Relaxed point defects in GaTi4N3 (P63/mmc)

Each is one defect in a periodic cell, named by the atoms that it adds and removes. Nearby atoms may have rearranged, and its site needn't be the most stable one. Unless it was free, the lattice is the bulk crystal's, which may come from another functional.

One interstitial C atom (CGa14N42Ti56), relaxed in PBEsol with the lattice free:
113
Lattice="5.9505 5.1533 0 1.4876 -7.7299 0 0 0 -22.9507" pbc="T T T"
Ti 1.489 -6.011 -21.695
Ti 2.975 -3.445 -21.695
Ti 5.964 -3.43 -21.726
Ti 1.485 -0.88 -21.726
Ti 4.46 -0.862 -21.73
Ti 2.967 1.716 -21.695
Ti 5.933 1.723 -21.726
N 1.487 -4.298 -20.5
N 4.46 -4.299 -20.5
N 2.976 -1.726 -20.528
N 5.95 -1.716 -20.528
N 1.484 0.857 -20.5
N 4.455 0.855 -20.528
N 5.948 3.432 -20.533
Ti 1.476 -2.568 -19.414
Ti 4.471 -2.569 -19.412
Ti 2.977 -0.019 -19.412
Ti 5.933 0 -19.412
Ti 4.475 2.575 -19.414
Ti 5.942 5.136 -19.414
Ti 2.973 -5.157 -19.245
Ga 1.245 -6.165 -17.214
C 2.973 -5.157 -17.214
Ga 5.914 -3.513 -17.214
Ga 2.964 -3.156 -17.214
Ga 4.46 -0.862 -17.214
Ga 1.438 -0.796 -17.214
Ga 3.222 1.581 -17.214
Ga 6.029 1.722 -17.214
Ti 2.973 -5.157 -15.183
Ti 1.476 -2.568 -15.015
Ti 4.471 -2.569 -15.016
Ti 2.977 -0.019 -15.016
Ti 5.933 0 -15.016
Ti 4.475 2.575 -15.015
Ti 5.942 5.136 -15.015
N 1.487 -4.298 -13.928
N 4.46 -4.299 -13.928
N 2.976 -1.726 -13.901
N 5.95 -1.716 -13.901
N 1.484 0.857 -13.928
N 4.455 0.855 -13.901
N 5.948 3.432 -13.895
Ti 1.489 -6.011 -12.734
Ti 2.975 -3.445 -12.734
Ti 5.964 -3.43 -12.702
Ti 1.485 -0.88 -12.702
Ti 4.46 -0.862 -12.699
Ti 2.967 1.716 -12.734
Ti 5.933 1.723 -12.702
N 2.973 -5.157 -11.477
N 1.489 -2.582 -11.466
N 4.457 -2.581 -11.467
N 7.436 -2.576 -11.466
N 2.973 0 -11.467
N 5.951 -0.005 -11.467
N 4.457 2.571 -11.466
Ti 1.487 -4.297 -10.23
Ti 4.461 -4.3 -10.23
Ti 2.973 -1.722 -10.219
Ti 5.949 -1.721 -10.219
Ti 1.483 0.856 -10.23
Ti 4.46 0.856 -10.219
Ti 5.948 3.432 -10.217
N 1.486 -6.014 -9.021
N 2.974 -3.441 -9.021
N 5.946 -3.44 -9.02
N 1.485 -0.86 -9.02
N 4.46 -0.862 -9.019
N 2.971 1.714 -9.021
N 5.95 1.713 -9.02
Ti 2.973 -5.157 -7.905
Ti 1.484 -2.58 -7.901
Ti 4.46 -2.58 -7.903
Ti 2.972 -0.003 -7.903
Ti 5.948 -0.003 -7.903
Ti 4.461 2.574 -7.901
Ti 5.948 5.149 -7.901
Ga 1.487 -4.296 -5.739
Ga 4.461 -4.301 -5.739
Ga 2.972 -1.723 -5.739
Ga 5.95 -1.721 -5.739
Ga 1.483 0.857 -5.739
Ga 4.459 0.857 -5.739
Ga 5.948 3.432 -5.739
Ti 2.973 -5.157 -3.572
Ti 1.484 -2.58 -3.576
Ti 4.46 -2.58 -3.575
Ti 2.972 -0.003 -3.575
Ti 5.948 -0.003 -3.575
Ti 4.461 2.574 -3.576
Ti 5.948 5.149 -3.576
N 1.486 -6.014 -2.457
N 2.974 -3.441 -2.457
N 5.946 -3.44 -2.458
N 1.485 -0.86 -2.458
N 4.46 -0.862 -2.459
N 2.971 1.714 -2.457
N 5.95 1.713 -2.458
Ti 2.973 -1.722 -1.259
Ti 5.949 -1.721 -1.259
Ti 4.46 0.856 -1.259
Ti 5.948 3.432 -1.26
Ti 1.487 -4.297 -1.247
Ti 4.461 -4.3 -1.247
Ti 1.483 0.856 -1.247
N 2.973 -5.157 0
N 1.489 -2.582 -0.012
N 4.457 -2.581 -0.01
N 7.436 -2.576 -0.012
N 2.973 0 -0.01
N 5.951 -0.005 -0.01
N 4.457 2.571 -0.012
